Relaxed structures: P4/mmm BaNb4O6(001) on Pnma PdSi(011)

7 cells of BaNb4O6(001) on 3 of PdSi(011), with [210] along [11-1]; the film is strained by +0.7% and −4.2% in the plane and +1.4% along its normal. The learned potential PET-MAD placed the film on the substrate, for up to three pairs of terminations. DFT then relaxed up to 6 Å on each side of the interface, with the rest of the substrate held and the rest of the film rigid, and the same atoms of each slab alone.

The interface (14 Ba, 56 Nb, 84 O, 48 Pd and 48 Si atoms), relaxed in r2SCAN+rVV10:
250
Lattice="5.5992 7.0309 0 -11.1984 7.0309 0 0 0 40.32" pbc="T T F"
Si -4.652 4.138 6.671
Si 0.948 4.138 6.671
Si -9.339 7.651 6.665
Si -3.74 7.651 6.665
Si 1.86 7.651 6.665
Si -4.652 11.169 6.671
Pd -2.803 2.75 7.413
Pd -5.594 6.267 7.408
Pd 0.005 6.267 7.408
Pd -8.402 9.781 7.413
Pd -2.803 9.781 7.413
Pd -5.594 13.298 7.408
Pd 0.07 2.05 7.693
Pd -8.466 5.567 7.7
Pd -2.867 5.567 7.7
Pd 2.732 5.567 7.7
Pd -5.529 9.081 7.693
Pd 0.07 9.081 7.693
Si -6.596 4.146 8.296
Si -0.996 4.146 8.296
Si -7.401 7.663 8.292
Si -1.802 7.663 8.292
Si 3.797 7.663 8.292
Si -6.596 11.177 8.296
Si -4.612 5.612 9.479
Si 0.988 5.612 9.479
Si -9.386 9.127 9.48
Si -3.787 9.127 9.48
Si 1.813 9.127 9.48
Si -4.611 12.643 9.479
Pd -0.029 0.695 10.246
Pd -5.628 7.726 10.246
Pd -0.029 7.726 10.246
Pd -2.77 4.213 10.251
Pd 2.83 4.213 10.251
Pd -2.77 11.243 10.251
Pd -5.592 3.559 10.548
Pd 0.008 3.559 10.548
Pd -5.592 10.59 10.548
Pd -8.405 7.076 10.551
Pd -2.806 7.076 10.551
Pd 2.794 7.076 10.551
Si -1.829 2.152 11.326
Si -6.569 5.666 11.328
Si -0.97 5.666 11.328
Si -7.428 9.183 11.326
Si -1.829 9.183 11.326
Si -6.569 12.697 11.328
Si -3.812 3.743 12.409
Si 1.807 3.709 12.399
Si -10.172 7.226 12.402
Si 0.987 7.248 12.411
Si -4.586 7.25 12.432
Si -3.813 10.736 12.413
Pd -0.013 2.291 13.15
Pd -8.359 5.801 13.231
Pd 2.819 5.816 13.175
Pd -0.016 9.332 13.248
Pd -2.779 5.824 13.267
Pd -5.615 9.314 13.277
Pd -5.561 5.194 13.513
Pd 0.032 5.183 13.513
Pd -8.423 8.68 13.54
Pd 2.752 8.728 13.48
Pd -5.552 12.216 13.525
Pd -2.829 8.689 13.567
Si 4.583 7.309 14.18
Si -7.382 10.805 14.221
Si -1.788 10.791 14.21
Si -1.79 3.774 14.256
Si -6.594 7.26 14.321
Si -0.996 7.271 14.309
Si 1.018 1.738 15.404
Si 1.771 5.259 15.405
Si -3.823 5.277 15.529
Si 1.014 8.806 15.506
Si -3.777 12.204 15.477
Si -4.623 8.655 15.556
Pd 2.858 7.365 16.023
Pd -5.681 3.837 16.11
Pd -0.046 3.905 16.176
Pd -8.357 7.281 16.241
Pd -5.649 10.79 16.165
Pd -5.577 13.631 16.195
Pd -2.696 7.285 16.257
Pd -8.422 10.136 16.252
Pd -2.796 10.071 16.303
Pd -2.775 3.177 16.358
Pd 0.042 6.729 16.426
Pd -5.656 6.633 16.492
Si -0.92 1.727 16.908
Si 3.755 5.281 16.888
Si -7.502 5.072 17.208
Si -1.719 5.268 17.288
Si -6.709 8.801 17.264
Si -0.93 8.859 17.253
O -1.553 5.34 19.049
O -0.783 9.211 18.959
Nb -6.734 11.094 19.028
O -2.262 11.863 18.955
O -3.986 3.854 19.139
Nb -3.689 5.876 19.099
O -6.923 8.919 19.052
Nb 1.423 8.855 19.095
Nb -0.262 0.901 19.242
Nb 0.555 4.852 19.161
Nb -7.565 6.934 19.169
O 0.932 6.864 19.168
O -9.505 7.423 19.215
O -3.229 7.859 19.198
Nb -2.906 9.811 19.163
O -4.755 10.464 19.24
O 0.107 2.899 19.254
O 2.458 4.352 19.254
O -5.588 6.388 19.269
O 3.326 8.369 19.259
O -6.272 12.995 19.297
Nb -0.743 9.374 21.142
Nb -3.938 3.845 21.213
O -5.94 4.35 21.206
Nb -1.539 5.373 21.19
Nb 0.875 6.875 21.221
O -1.135 7.373 21.196
Nb -7.114 8.896 21.234
Nb -2.331 11.888 21.188
Nb 0.083 2.896 21.297
O -1.93 3.379 21.261
Nb 2.489 4.384 21.312
Nb -5.528 6.369 21.311
O 2.876 6.391 21.315
Nb -9.49 7.394 21.302
Nb -3.143 7.877 21.267
O -5.132 8.386 21.292
Nb 3.262 8.403 21.302
O -9.108 9.405 21.29
Nb -4.712 10.399 21.317
O -4.318 12.414 21.28
Nb -6.329 12.914 21.349
Nb -0.319 0.863 23.329
Nb 0.469 4.883 23.31
O -1.533 5.375 23.327
Nb -3.529 5.868 23.3
Nb -7.523 6.883 23.301
Nb 1.262 8.888 23.294
O -0.729 9.384 23.287
Nb -2.719 9.894 23.287
Nb -6.722 10.901 23.332
O -2.308 11.894 23.318
O 0.07 2.876 23.423
O -3.945 3.866 23.361
O 2.478 4.37 23.434
O -5.53 6.368 23.427
O 0.846 6.888 23.373
O -9.515 7.389 23.419
O -3.111 7.879 23.391
O 3.269 8.398 23.424
O -7.109 8.889 23.359
O -4.721 10.392 23.432
O -6.308 12.908 23.459
O -0.326 0.855 25.414
Ba -1.927 3.367 25.415
Ba -5.927 4.372 25.415
O 0.473 4.873 25.414
O -3.526 5.877 25.414
Ba 2.872 6.38 25.415
O -7.525 6.882 25.414
Ba -1.128 7.385 25.415
Ba -5.127 8.389 25.415
O 1.273 8.891 25.414
Ba -9.127 9.394 25.415
O -2.726 9.895 25.414
O -6.726 10.899 25.414
Ba -4.327 12.407 25.415
O 0.072 2.865 27.443
O -3.928 3.87 27.443
O 2.471 4.371 27.444
O -1.528 5.376 27.444
O -5.527 6.38 27.444
O 0.872 6.883 27.443
O -9.527 7.384 27.444
O -3.128 7.888 27.443
O 3.271 8.389 27.444
O -7.127 8.892 27.443
O -0.728 9.393 27.444
O -4.728 10.398 27.444
O -2.328 11.905 27.443
O -6.327 12.91 27.443
Nb -0.328 0.857 27.519
Nb 0.472 4.874 27.519
Nb -3.527 5.879 27.519
Nb -7.526 6.883 27.519
Nb 1.272 8.892 27.519
Nb -2.727 9.896 27.519
Nb -6.727 10.901 27.519
Nb 0.073 2.861 29.562
O -1.927 3.364 29.59
Nb -3.927 3.865 29.562
O -5.927 4.369 29.59
Nb 2.474 4.369 29.562
Nb -1.526 5.373 29.562
Nb -5.525 6.377 29.562
O 2.872 6.378 29.59
Nb 0.873 6.878 29.562
Nb -9.525 7.382 29.562
O -1.127 7.382 29.59
Nb -3.127 7.883 29.562
O -5.127 8.386 29.59
Nb 3.274 8.386 29.562
Nb -7.126 8.887 29.562
O -9.126 9.391 29.59
Nb -0.726 9.391 29.562
Nb -4.725 10.395 29.562
Nb -2.327 11.9 29.562
O -4.327 12.404 29.59
Nb -6.326 12.905 29.562
Nb -0.326 0.856 31.628
Nb 0.473 4.873 31.628
Nb -3.526 5.878 31.628
Nb -7.526 6.882 31.628
Nb 1.273 8.891 31.628
Nb -2.726 9.895 31.628
Nb -6.726 10.9 31.628
O 0.071 2.863 31.707
O -3.929 3.867 31.707
O 2.473 4.369 31.706
O -1.527 5.373 31.706
O -5.526 6.377 31.706
O 0.87 6.88 31.707
O -9.525 7.382 31.706
O -3.129 7.885 31.707
O 3.273 8.386 31.706
O -7.128 8.889 31.707
O -0.727 9.391 31.706
O -4.726 10.395 31.706
O -2.329 11.903 31.707
O -6.329 12.907 31.707
Ba -1.926 3.367 33.611
Ba -5.925 4.371 33.611
Ba 2.874 6.38 33.611
Ba -1.126 7.385 33.611
Ba -5.125 8.389 33.611
Ba -9.125 9.393 33.611
Ba -4.325 12.407 33.611
O -0.327 0.854 33.695
O 0.473 4.872 33.695
O -3.527 5.876 33.695
O -7.526 6.881 33.695
O 1.273 8.89 33.695
O -2.727 9.894 33.695
O -6.726 10.899 33.695

The strained slab of P4/mmm BaNb4O6(001) alone (14 Ba, 56 Nb and 84 O atoms), relaxed in r2SCAN+rVV10:
154
Lattice="5.5992 7.0309 0 -11.1984 7.0309 0 0 0 28" pbc="T T F"
O 0.067 2.867 6.751
O -3.932 3.872 6.751
O 2.467 4.375 6.754
O -1.532 5.378 6.754
O -5.532 6.383 6.754
O 0.868 6.885 6.751
O -9.531 7.388 6.754
O -3.133 7.889 6.751
O 3.267 8.391 6.754
O -7.131 8.893 6.751
O -0.732 9.397 6.754
O -4.732 10.4 6.754
O -2.332 11.907 6.751
O -6.333 12.911 6.751
Nb -0.332 0.859 6.851
Nb 0.468 4.876 6.851
Nb -3.532 5.881 6.851
Nb -7.531 6.885 6.851
Nb 1.268 8.894 6.851
Nb -2.732 9.898 6.851
Nb -6.731 10.903 6.851
Nb 0.067 2.866 8.82
Nb -3.932 3.871 8.82
Nb 2.468 4.374 8.821
Nb -1.532 5.378 8.821
Nb -5.532 6.383 8.821
Nb 0.867 6.884 8.82
Nb -9.53 7.387 8.821
Nb -3.132 7.889 8.82
Nb 3.267 8.392 8.821
Nb -7.132 8.893 8.82
Nb -0.732 9.396 8.821
Nb -4.732 10.4 8.821
Nb -2.332 11.906 8.82
Nb -6.332 12.91 8.82
O -1.932 3.369 8.901
O -5.932 4.374 8.9
O 2.867 6.383 8.9
O -1.132 7.387 8.9
O -5.132 8.392 8.9
O -9.131 9.396 8.9
O -4.332 12.409 8.9
Nb -0.333 0.859 10.897
Nb 0.467 4.876 10.897
Nb -3.532 5.881 10.897
Nb -7.532 6.885 10.897
Nb 1.267 8.894 10.897
Nb -2.732 9.898 10.897
Nb -6.732 10.903 10.897
O 0.067 2.867 10.967
O -3.932 3.872 10.967
O 2.467 4.374 10.971
O -1.533 5.378 10.971
O -5.532 6.383 10.971
O 0.867 6.885 10.967
O -9.532 7.387 10.971
O -3.132 7.889 10.968
O 3.267 8.391 10.971
O -7.132 8.894 10.967
O -0.733 9.396 10.971
O -4.732 10.4 10.971
O -2.332 11.907 10.967
O -6.332 12.912 10.967
O -0.332 0.858 12.987
Ba -1.933 3.37 12.988
Ba -5.933 4.375 12.988
O 0.468 4.876 12.987
O -3.532 5.88 12.987
Ba 2.866 6.383 12.988
O -7.531 6.885 12.987
Ba -1.133 7.388 12.988
Ba -5.133 8.392 12.988
O 1.268 8.894 12.987
Ba -9.132 9.397 12.988
O -2.732 9.898 12.987
O -6.731 10.902 12.987
Ba -4.333 12.41 12.988
O 0.066 2.868 15.016
O -3.933 3.873 15.016
O 2.466 4.374 15.017
O -1.534 5.379 15.017
O -5.533 6.383 15.017
O 0.866 6.886 15.016
O -9.533 7.388 15.017
O -3.134 7.891 15.016
O 3.266 8.392 15.017
O -7.133 8.895 15.016
O -0.734 9.396 15.017
O -4.733 10.401 15.017
O -2.334 11.908 15.016
O -6.333 12.913 15.016
Nb -0.333 0.86 15.093
Nb 0.467 4.877 15.093
Nb -3.533 5.882 15.093
Nb -7.532 6.886 15.093
Nb 1.267 8.895 15.093
Nb -2.733 9.899 15.093
Nb -6.732 10.904 15.093
Nb 0.067 2.864 17.136
Nb -3.932 3.868 17.136
Nb 2.468 4.372 17.136
Nb -1.531 5.376 17.136
Nb -5.531 6.38 17.136
Nb 0.867 6.881 17.136
Nb -9.53 7.385 17.136
Nb -3.132 7.886 17.136
Nb 3.268 8.389 17.136
Nb -7.132 8.89 17.136
Nb -0.731 9.394 17.136
Nb -4.731 10.398 17.136
Nb -2.332 11.904 17.136
Nb -6.332 12.908 17.136
O -1.933 3.367 17.164
O -5.932 4.372 17.164
O 2.866 6.381 17.164
O -1.133 7.385 17.164
O -5.133 8.389 17.164
O -9.132 9.394 17.164
O -4.333 12.407 17.164
Nb -0.332 0.859 19.201
Nb 0.468 4.876 19.201
Nb -3.532 5.881 19.201
Nb -7.531 6.885 19.201
Nb 1.268 8.894 19.201
Nb -2.732 9.898 19.201
Nb -6.731 10.903 19.201
O 0.065 2.866 19.281
O -3.934 3.87 19.281
O 2.467 4.372 19.279
O -1.532 5.376 19.279
O -5.532 6.38 19.279
O 0.865 6.884 19.281
O -9.531 7.385 19.279
O -3.135 7.888 19.281
O 3.267 8.389 19.279
O -7.134 8.893 19.281
O -0.732 9.394 19.279
O -4.732 10.398 19.279
O -2.335 11.906 19.281
O -6.334 12.91 19.281
Ba -1.931 3.37 21.185
Ba -5.931 4.375 21.185
Ba 2.868 6.383 21.185
Ba -1.131 7.388 21.185
Ba -5.131 8.392 21.185
Ba -9.13 9.397 21.185
Ba -4.331 12.41 21.185
O -0.333 0.857 21.269
O 0.467 4.875 21.269
O -3.532 5.88 21.269
O -7.532 6.884 21.269
O 1.267 8.893 21.269
O -2.732 9.897 21.269
O -6.732 10.902 21.269

The interface (14 Ba, 56 Nb, 84 O, 48 Pd and 48 Si atoms), relaxed in r2SCAN+rVV10:
250
Lattice="5.5992 7.0309 0 -11.1984 7.0309 0 0 0 40.96" pbc="T T F"
Si -4.652 4.138 6.543
Si 0.948 4.138 6.543
Si -9.339 7.651 6.537
Si -3.74 7.651 6.537
Si 1.86 7.651 6.537
Si -4.652 11.169 6.543
Pd -2.803 2.75 7.285
Pd -5.594 6.267 7.28
Pd 0.005 6.267 7.28
Pd -8.402 9.781 7.285
Pd -2.803 9.781 7.285
Pd -5.594 13.298 7.28
Pd 0.07 2.05 7.565
Pd -8.466 5.567 7.572
Pd -2.867 5.567 7.572
Pd 2.732 5.567 7.572
Pd -5.529 9.081 7.565
Pd 0.07 9.081 7.565
Si -6.596 4.146 8.168
Si -0.996 4.146 8.168
Si -7.401 7.663 8.164
Si -1.802 7.663 8.164
Si 3.797 7.663 8.164
Si -6.596 11.177 8.168
Si -4.612 5.612 9.352
Si 0.988 5.612 9.352
Si -9.386 9.127 9.353
Si -3.787 9.127 9.353
Si 1.813 9.127 9.353
Si -4.611 12.643 9.352
Pd -0.029 0.695 10.118
Pd -2.77 4.213 10.123
Pd 2.83 4.213 10.123
Pd -5.628 7.726 10.118
Pd -0.029 7.726 10.118
Pd -2.77 11.243 10.123
Pd -5.592 3.559 10.421
Pd 0.008 3.559 10.421
Pd -8.405 7.076 10.423
Pd -2.806 7.076 10.423
Pd 2.794 7.076 10.423
Pd -5.592 10.59 10.421
Si -1.829 2.152 11.198
Si -6.569 5.666 11.2
Si -0.97 5.666 11.2
Si -7.428 9.183 11.198
Si -1.829 9.183 11.198
Si -6.569 12.697 11.2
Si -3.806 3.707 12.284
Si 1.78 3.705 12.284
Si -10.189 7.23 12.286
Si -4.585 7.223 12.284
Si 1.007 7.226 12.291
Si -3.806 10.739 12.283
Pd -0.029 2.272 13.085
Pd -8.373 5.793 13.078
Pd -2.765 5.784 13.07
Pd 2.821 5.787 13.068
Pd -5.619 9.303 13.066
Pd -0.015 9.311 13.073
Pd -5.554 5.188 13.369
Pd 0.037 5.177 13.392
Pd -8.448 8.693 13.377
Pd -2.845 8.688 13.373
Pd 2.761 8.693 13.387
Pd -5.556 12.214 13.368
Si -6.631 7.273 14.136
Si -1.031 7.277 14.143
Si 4.569 7.26 14.141
Si -7.362 10.785 14.118
Si -1.776 10.79 14.123
Si -1.77 3.754 14.16
Si 0.955 1.625 15.385
Si 1.822 5.147 15.358
Si -3.743 5.175 15.368
Si -4.618 8.673 15.364
Si 0.983 8.673 15.354
Si -3.775 12.201 15.372
Pd -5.635 3.758 15.916
Pd -5.645 10.77 15.931
Pd -0.052 3.737 15.982
Pd -8.349 7.261 15.967
Pd -2.735 7.289 15.993
Pd 2.844 7.252 15.956
Pd -5.583 6.542 16.145
Pd -8.392 10.031 16.12
Pd -2.797 10.08 16.148
Pd -2.794 3.03 16.185
Pd -0.002 6.545 16.157
Pd -5.627 13.552 16.183
Si -0.98 1.6 17.023
Si 3.753 5.07 17.013
Si -7.406 5.163 17.005
Si -1.846 5.172 17.027
Si -6.553 8.646 17.021
Si -0.942 8.727 16.993
Ba -5.165 4.326 19.515
Ba -4.337 8.515 19.59
Ba -3.757 12.616 19.641
Ba -8.442 9.668 19.692
Ba -1.184 3.475 19.838
Ba 3.517 6.673 19.803
Ba -0.39 7.383 19.882
O 0.465 0.989 20.005
O 1.169 5.011 20.005
O -2.927 6.071 19.992
O -6.855 6.997 19.964
O 1.951 9.028 19.996
O -2.045 10.026 19.986
O -5.936 10.98 19.987
Nb -6.822 7.009 21.84
O -1.616 1.5 21.939
O 0.779 3 21.949
O -3.221 4.008 21.94
O 3.186 4.498 21.93
O -7.221 5.01 21.945
O -0.838 5.505 21.942
Nb -2.863 6.017 21.932
O 1.579 7.019 21.946
O -2.414 8.022 21.946
O -6.433 9.015 21.94
O -0.029 9.531 21.937
Nb -2.023 10.043 21.9
Nb -6.01 11.02 21.917
O -5.631 13.041 21.937
Nb 0.399 0.985 21.955
Nb 1.187 5.003 21.971
O -4.845 6.534 21.951
O -8.808 7.505 21.951
Nb 1.967 9.042 21.968
O -4.015 10.529 21.951
O -4.426 8.523 24.047
O -3.619 12.541 24.049
Nb -1.621 1.492 24.065
Nb 0.778 2.997 24.072
O -1.224 3.502 24.062
Nb -3.225 4.007 24.073
O -5.225 4.507 24.053
Nb 3.183 4.503 24.068
Nb -7.222 5.005 24.077
Nb -0.829 5.512 24.064
Nb -4.825 6.514 24.078
O 3.578 6.514 24.058
Nb 1.577 7.017 24.068
Nb -8.82 7.518 24.073
O -0.426 7.52 24.055
Nb -2.426 8.017 24.067
Nb -6.422 9.031 24.073
O -8.42 9.527 24.054
Nb -0.03 9.531 24.068
Nb -4.025 10.533 24.069
Nb -5.62 13.045 24.067
Nb 0.377 0.99 26.113
Nb 1.177 5.008 26.113
Nb -2.822 6.012 26.113
Nb -6.822 7.017 26.113
Nb 1.977 9.025 26.113
Nb -2.022 10.03 26.113
Nb -6.022 11.034 26.113
O -1.622 1.491 26.189
O 0.771 3 26.19
O -3.228 4.005 26.19
O 3.178 4.504 26.189
O -7.228 5.009 26.19
O -0.822 5.509 26.189
O -4.821 6.513 26.189
O 1.571 7.018 26.19
O -8.82 7.518 26.189
O -2.428 8.022 26.19
O -6.428 9.027 26.19
O -0.022 9.527 26.189
O -4.021 10.531 26.189
O -5.628 13.044 26.19
O 0.377 0.99 28.218
Ba -1.224 3.502 28.218
Ba -5.223 4.506 28.218
O 1.177 5.007 28.218
O -2.822 6.012 28.218
Ba 3.576 6.515 28.218
O -6.822 7.016 28.218
Ba -0.424 7.519 28.218
Ba -4.423 8.524 28.218
O 1.977 9.025 28.218
Ba -8.423 9.528 28.218
O -2.022 10.03 28.218
O -6.022 11.034 28.218
Ba -3.623 12.541 28.218
O -1.625 1.488 30.233
O 0.775 2.998 30.233
O -3.224 4.003 30.233
O 3.175 4.501 30.233
O -7.224 5.007 30.233
O -0.825 5.506 30.233
O -4.824 6.51 30.233
O 1.575 7.016 30.233
O -8.823 7.515 30.233
O -2.424 8.02 30.233
O -6.424 9.025 30.233
O -0.025 9.524 30.233
O -4.024 10.528 30.233
O -5.624 13.042 30.233
Nb 0.377 0.989 30.289
Nb 1.177 5.007 30.289
Nb -2.822 6.011 30.289
Nb -6.822 7.016 30.289
Nb 1.977 9.025 30.289
Nb -2.022 10.029 30.289
Nb -6.022 11.034 30.289
O -1.221 3.497 32.272
O -5.221 4.502 32.272
O 3.578 6.511 32.272
O -0.421 7.515 32.272
O -4.421 8.519 32.272
O -8.42 9.524 32.272
O -3.621 12.537 32.272
Nb -1.623 1.489 32.4
Nb 0.777 2.989 32.398
Nb -3.223 3.994 32.398
Nb 3.176 4.502 32.4
Nb -7.222 4.998 32.398
Nb -0.823 5.506 32.4
Nb -4.822 6.511 32.4
Nb 1.577 7.007 32.398
Nb -8.822 7.515 32.4
Nb -2.423 8.011 32.398
Nb -6.422 9.016 32.398
Nb -0.023 9.524 32.4
Nb -4.022 10.528 32.4
Nb -5.622 13.034 32.398
Nb 0.381 0.992 34.354
Nb 1.18 5.01 34.354
Nb -2.819 6.014 34.354
Nb -6.819 7.019 34.354
Nb 1.98 9.027 34.354
Nb -2.019 10.032 34.354
Nb -6.019 11.036 34.354
O -1.624 1.489 34.468
O 0.774 2.997 34.474
O -3.225 4.002 34.474
O 3.175 4.502 34.468
O -7.225 5.006 34.474
O -0.824 5.506 34.468
O -4.824 6.511 34.468
O 1.574 7.015 34.474
O -8.823 7.515 34.468
O -2.426 8.019 34.474
O -6.425 9.024 34.474
O -0.024 9.524 34.468
O -4.024 10.528 34.468
O -5.625 13.041 34.474

The strained slab of P4/mmm BaNb4O6(001) alone (14 Ba, 56 Nb and 84 O atoms), relaxed in r2SCAN+rVV10:
154
Lattice="5.5992 7.0309 0 -11.1984 7.0309 0 0 0 28" pbc="T T F"
O 0.378 0.991 6.733
O 1.178 5.008 6.734
O -2.821 6.013 6.733
O -6.821 7.017 6.733
O 1.978 9.026 6.733
O -2.021 10.03 6.733
O -6.021 11.035 6.733
Ba -1.223 3.503 6.842
Ba -5.222 4.508 6.842
Ba 3.577 6.516 6.842
Ba -0.423 7.521 6.842
Ba -4.422 8.525 6.842
Ba -8.422 9.53 6.842
Ba -3.622 12.543 6.842
O -1.622 1.494 8.732
O 0.778 3.001 8.731
O -3.221 4.005 8.731
O 3.177 4.507 8.732
O -7.221 5.009 8.731
O -0.822 5.511 8.732
O -4.822 6.516 8.732
O 1.578 7.018 8.731
O -8.821 7.52 8.732
O -2.421 8.023 8.731
O -6.421 9.027 8.731
O -0.023 9.529 8.732
O -4.022 10.533 8.732
O -5.621 13.045 8.731
Nb 0.378 0.992 8.801
Nb 1.177 5.009 8.801
Nb -2.822 6.014 8.801
Nb -6.822 7.018 8.801
Nb 1.977 9.027 8.801
Nb -2.022 10.031 8.801
Nb -6.022 11.036 8.801
Nb -1.623 1.494 10.869
Nb 0.778 3 10.869
O -1.222 3.503 10.871
Nb -3.221 4.005 10.869
O -5.221 4.507 10.871
Nb 3.176 4.508 10.869
Nb -7.221 5.009 10.869
Nb -0.823 5.512 10.869
Nb -4.822 6.516 10.869
O 3.578 6.516 10.871
Nb 1.578 7.018 10.869
Nb -8.822 7.521 10.869
O -0.422 7.521 10.871
Nb -2.421 8.023 10.869
O -4.421 8.525 10.871
Nb -6.421 9.027 10.869
O -8.421 9.529 10.871
Nb -0.023 9.53 10.869
Nb -4.023 10.534 10.869
O -3.621 12.543 10.871
Nb -5.621 13.045 10.869
Nb 0.378 0.992 12.909
Nb 1.178 5.01 12.909
Nb -2.821 6.014 12.909
Nb -6.821 7.018 12.909
Nb 1.978 9.027 12.909
Nb -2.021 10.032 12.909
Nb -6.021 11.036 12.909
O -1.621 1.493 12.984
O 0.772 3.002 12.985
O -3.227 4.006 12.985
O 3.179 4.506 12.984
O -7.226 5.011 12.985
O -0.821 5.511 12.984
O -4.82 6.515 12.984
O 1.572 7.019 12.985
O -8.819 7.519 12.984
O -2.427 8.024 12.985
O -6.427 9.028 12.985
O -0.021 9.528 12.984
O -4.02 10.533 12.984
O -5.627 13.046 12.985
O 0.378 0.992 15.013
Ba -1.223 3.503 15.014
Ba -5.222 4.508 15.014
O 1.178 5.009 15.013
O -2.821 6.014 15.013
Ba 3.577 6.517 15.014
O -6.821 7.018 15.013
Ba -0.423 7.521 15.014
Ba -4.422 8.525 15.014
O 1.978 9.027 15.013
Ba -8.422 9.53 15.014
O -2.021 10.031 15.013
O -6.021 11.036 15.013
Ba -3.622 12.543 15.014
O -1.624 1.49 17.028
O 0.776 3 17.028
O -3.223 4.004 17.028
O 3.176 4.503 17.028
O -7.223 5.009 17.028
O -0.824 5.508 17.028
O -4.823 6.512 17.028
O 1.576 7.018 17.028
O -8.823 7.516 17.028
O -2.423 8.022 17.028
O -6.423 9.026 17.028
O -0.024 9.525 17.028
O -4.023 10.53 17.028
O -5.623 13.044 17.028
Nb 0.378 0.991 17.084
Nb 1.178 5.009 17.084
Nb -2.821 6.013 17.084
Nb -6.821 7.018 17.084
Nb 1.978 9.027 17.084
Nb -2.021 10.031 17.084
Nb -6.021 11.035 17.084
O -1.22 3.499 19.067
O -5.22 4.503 19.067
O 3.579 6.512 19.067
O -0.42 7.517 19.067
O -4.42 8.521 19.067
O -8.419 9.525 19.067
O -3.62 12.539 19.067
Nb -1.622 1.49 19.195
Nb 0.778 2.991 19.193
Nb -3.222 3.995 19.193
Nb 3.177 4.504 19.195
Nb -7.221 5 19.193
Nb -0.822 5.508 19.195
Nb -4.821 6.513 19.195
Nb 1.578 7.009 19.193
Nb -8.821 7.517 19.195
Nb -2.422 8.013 19.193
Nb -6.421 9.018 19.193
Nb -0.022 9.526 19.195
Nb -4.021 10.53 19.195
Nb -5.621 13.035 19.193
Nb 0.382 0.994 21.149
Nb 1.181 5.011 21.149
Nb -2.818 6.016 21.149
Nb -6.817 7.02 21.149
Nb 1.981 9.029 21.149
Nb -2.018 10.034 21.149
Nb -6.018 11.038 21.149
O -1.623 1.49 21.263
O 0.775 2.999 21.269
O -3.224 4.003 21.269
O 3.176 4.504 21.263
O -7.224 5.008 21.269
O -0.823 5.508 21.263
O -4.823 6.513 21.263
O 1.575 7.017 21.269
O -8.822 7.517 21.263
O -2.425 8.021 21.269
O -6.424 9.025 21.269
O -0.023 9.526 21.263
O -4.023 10.53 21.263
O -5.624 13.043 21.269
